Relaxed structures: Ca(111) on NbC(001) (rock salt structure)

The metal film is strained to fit the substrate, and the learned potential PET-MAD placed it. DFT then relaxed the substrate's upper half and the film's two nearest planes, with the rest of the film rigid.

The strained film alone (32 Ca atoms), relaxed in r2SCAN+rVV10:
32
Lattice="6.3291 0 0 0 15.8226 0 0 0 30.0431" pbc="T T F"
Ca 1.588 1.644 14.904
Ca 4.754 3.64 14.864
Ca 1.59 5.578 14.88
Ca 4.755 7.607 14.883
Ca 1.59 9.56 14.867
Ca 4.754 11.508 14.883
Ca 1.59 13.55 14.882
Ca 4.754 15.489 14.86
Ca 4.801 1.651 18.078
Ca 1.637 3.627 18.108
Ca 4.804 5.608 18.084
Ca 1.639 7.585 18.084
Ca 4.802 9.561 18.111
Ca 1.637 11.54 18.081
Ca 4.801 13.518 18.081
Ca 1.636 15.497 18.111
Ca 0.88 1.651 21.344
Ca 4.044 3.629 21.344
Ca 0.88 5.607 21.344
Ca 4.044 7.585 21.344
Ca 0.88 9.562 21.344
Ca 4.044 11.54 21.344
Ca 0.88 13.518 21.344
Ca 4.044 15.496 21.344
Ca 2.99 1.651 24.547
Ca 6.154 3.629 24.547
Ca 2.99 5.607 24.547
Ca 6.154 7.585 24.547
Ca 2.99 9.562 24.547
Ca 6.154 11.54 24.547
Ca 2.99 13.518 24.547
Ca 6.154 15.496 24.547

The substrate's slab alone (40 C and 40 Nb atoms), relaxed in r2SCAN+rVV10:
80
Lattice="6.3291 0 0 0 15.8226 0 0 0 30.0431" pbc="T T F"
C 3.164 -0.001 5.5
C 6.328 -0.001 5.5
C 3.164 3.163 5.5
C 6.328 3.163 5.5
C 3.164 6.328 5.5
C 6.328 6.328 5.5
C 3.164 9.492 5.5
C 6.328 9.492 5.5
C 3.164 12.657 5.5
C 6.328 12.657 5.5
Nb 1.582 1.582 5.676
Nb 4.746 1.582 5.676
Nb 1.582 4.746 5.676
Nb 4.746 4.746 5.676
Nb 1.582 7.911 5.676
Nb 4.746 7.911 5.676
Nb 1.582 11.075 5.676
Nb 4.746 11.075 5.676
Nb 1.582 14.24 5.676
Nb 4.746 14.24 5.676
Nb 0 0 7.774
Nb 3.165 0 7.774
C 1.582 1.582 7.774
C 4.747 1.582 7.774
Nb 0 3.164 7.774
Nb 3.165 3.164 7.774
C 1.582 4.747 7.774
C 4.747 4.747 7.774
Nb 0 6.329 7.774
Nb 3.165 6.329 7.774
C 1.582 7.911 7.774
C 4.747 7.911 7.774
Nb 0 9.494 7.774
Nb 3.165 9.494 7.774
C 1.582 11.076 7.774
C 4.747 11.076 7.774
Nb 0 12.658 7.774
Nb 3.165 12.658 7.774
C 1.582 14.24 7.774
C 4.747 14.24 7.774
Nb 1.581 1.581 9.938
Nb 4.746 1.581 9.938
Nb 1.581 4.745 9.938
Nb 4.746 4.745 9.938
Nb 1.581 7.91 9.938
Nb 4.746 7.91 9.938
Nb 1.581 11.074 9.938
Nb 4.746 11.074 9.938
Nb 1.581 14.239 9.938
Nb 4.746 14.239 9.938
C 3.164 -0.002 10.055
C 6.328 -0.002 10.055
C 3.164 3.163 10.055
C 6.328 3.163 10.055
C 3.164 6.327 10.055
C 6.328 6.327 10.055
C 3.164 9.492 10.055
C 6.328 9.492 10.055
C 3.164 12.657 10.055
C 6.328 12.657 10.055
Nb 3.164 -0.001 12.104
Nb 6.328 -0.001 12.104
Nb 3.164 3.163 12.104
Nb 6.328 3.163 12.104
Nb 3.164 6.328 12.104
Nb 6.328 6.328 12.104
Nb 3.164 9.492 12.104
Nb 6.328 9.492 12.104
Nb 3.164 12.657 12.104
Nb 6.328 12.657 12.104
C 1.581 1.581 12.274
C 4.746 1.581 12.274
C 1.581 4.745 12.274
C 4.746 4.745 12.274
C 1.581 7.91 12.274
C 4.746 7.91 12.274
C 1.581 11.074 12.274
C 4.746 11.074 12.274
C 1.581 14.239 12.274
C 4.746 14.239 12.274

The strained film alone (32 Ca atoms), relaxed in r2SCAN+rVV10:
32
Lattice="6.3291 0 0 0 15.8226 0 0 0 30.0431" pbc="T T F"
Ca 2.282 1.661 14.381
Ca 5.447 3.639 14.381
Ca 2.282 5.617 14.381
Ca 5.447 7.595 14.381
Ca 2.282 9.573 14.381
Ca 5.447 11.551 14.381
Ca 2.282 13.528 14.381
Ca 5.447 15.506 14.381
Ca 4.715 1.66 17.55
Ca 1.55 3.637 17.55
Ca 4.715 5.615 17.55
Ca 1.55 7.593 17.55
Ca 4.715 9.571 17.55
Ca 1.55 11.549 17.55
Ca 4.715 13.527 17.55
Ca 1.55 15.504 17.55
Ca 0.675 1.653 20.785
Ca 3.839 3.631 20.785
Ca 0.675 5.609 20.785
Ca 3.839 7.587 20.785
Ca 0.675 9.565 20.785
Ca 3.839 11.543 20.785
Ca 0.675 13.52 20.785
Ca 3.839 15.498 20.785
Ca 2.785 1.653 23.988
Ca 5.949 3.631 23.988
Ca 2.785 5.609 23.988
Ca 5.949 7.587 23.988
Ca 2.785 9.565 23.988
Ca 5.949 11.543 23.988
Ca 2.785 13.52 23.988
Ca 5.949 15.498 23.988
